Relaxed point defects in InN (F-43m)

Each is one defect in a periodic cell, named by the atoms that it adds and removes. Nearby atoms may have rearranged, and its site needn't be the most stable one. Unless it was free, the lattice is the bulk crystal's, which may come from another functional.

One In vacancy (In26N27), relaxed in r2SCAN:
53
Lattice="7.4984 0 -7.4984 -7.4984 -7.4984 0 0 7.4984 -7.4984" pbc="T T T"
In 2.473 2.534 -14.93
N 0.459 -0.052 -14.44
N 3.756 3.75 -13.742
N 6.088 6.131 -13.627
In 2.479 0.015 -12.493
In 0.063 2.498 -12.522
In 5.012 2.513 -12.484
In 2.521 5.015 -12.497
In 7.463 5.02 -12.518
N 1.233 -1.233 -11.265
N 3.738 1.236 -11.281
N -1.239 1.281 -11.268
N 1.28 3.748 -11.247
N 6.269 3.748 -11.247
N 3.738 6.261 -11.214
In 2.466 -2.502 -9.997
In -0.012 0.013 -10.002
In 4.996 -0.012 -9.982
In 2.521 2.482 -9.998
In 7.463 2.477 -9.976
In 0.063 4.999 -9.973
In 5.012 4.984 -10.011
N 6.088 1.366 -8.868
N 3.712 -1.261 -8.764
N 1.245 1.253 -8.752
N 3.756 3.747 -8.753
N -1.249 3.757 -8.767
N 1.232 -3.768 -8.726
N -1.261 -1.241 -8.747
N -3.821 1.25 -8.717
In 2.473 4.963 -7.565
In -0.015 -2.496 -7.491
In 4.999 -2.471 -7.514
In -2.519 -0.001 -7.498
In 2.493 -0.001 -7.498
In -0.015 2.495 -7.506
In 4.999 2.469 -7.482
N -3.821 -1.252 -6.279
N 1.232 3.767 -6.271
N -1.249 -3.758 -6.23
N 1.245 -1.255 -6.244
N -1.261 1.24 -6.249
N 3.712 1.259 -6.232
In -2.52 -2.51 -4.989
In -0.012 -0.015 -4.995
In 4.996 0.01 -5.014
In 2.466 2.5 -4.999
N -3.782 -3.75 -3.749
N -1.239 -1.282 -3.728
N 1.233 1.231 -3.732
In -2.52 -4.989 -2.508
In 2.479 -0.017 -2.503
N 0.459 0.051 -0.557

One N vacancy (In27N26), relaxed in r2SCAN:
53
Lattice="7.4984 0 -7.4984 -7.4984 -7.4984 0 0 7.4984 -7.4984" pbc="T T T"
In 0.012 0.012 -14.985
In 2.487 2.487 -14.985
N 3.74 3.74 -13.749
N 6.258 6.258 -13.749
In 2.487 0.012 -12.509
In 0.012 2.487 -12.509
N 1.251 -1.24 -11.257
N 3.74 1.248 -11.257
N -1.24 1.251 -11.257
N 1.248 3.74 -11.257
N 6.249 3.749 -11.247
N 3.749 6.249 -11.247
In 0.001 0.001 -9.991
In 2.498 2.498 -9.991
In 4.999 4.999 -9.998
N 1.251 -3.759 -8.739
N -1.25 -1.25 -8.748
N 3.748 -1.248 -8.747
N 1.25 1.25 -8.747
N 6.258 1.248 -8.739
N -3.759 1.251 -8.739
N -1.248 3.748 -8.747
N 3.749 3.749 -8.748
N 1.248 6.258 -8.739
In 0.001 -2.493 -7.497
In -2.493 0.001 -7.497
In 2.497 0.003 -7.496
In 0.003 2.497 -7.496
In 4.992 2.498 -7.497
In 2.498 4.992 -7.497
N -1.24 -3.759 -6.247
N -3.759 -1.24 -6.247
N 1.25 -1.249 -6.249
N -1.249 1.25 -6.249
N 3.748 1.25 -6.249
N 1.25 3.748 -6.249
In -2.499 -2.499 -4.992
In 2.498 -2.493 -5
In 0.003 0.003 -5.001
In 4.992 0.001 -5
In -2.493 2.498 -5
In 2.497 2.497 -5.001
In 0.001 4.992 -5
N -3.751 -3.751 -3.751
N -1.248 -1.248 -3.751
N 1.25 1.25 -3.75
In -2.499 -4.992 -2.499
In -4.992 -2.499 -2.499
In -0.007 -2.499 -2.499
In -2.499 -0.007 -2.499
In 2.498 0.001 -2.506
In 0.001 2.498 -2.506
In -2.499 -2.499 -0.007
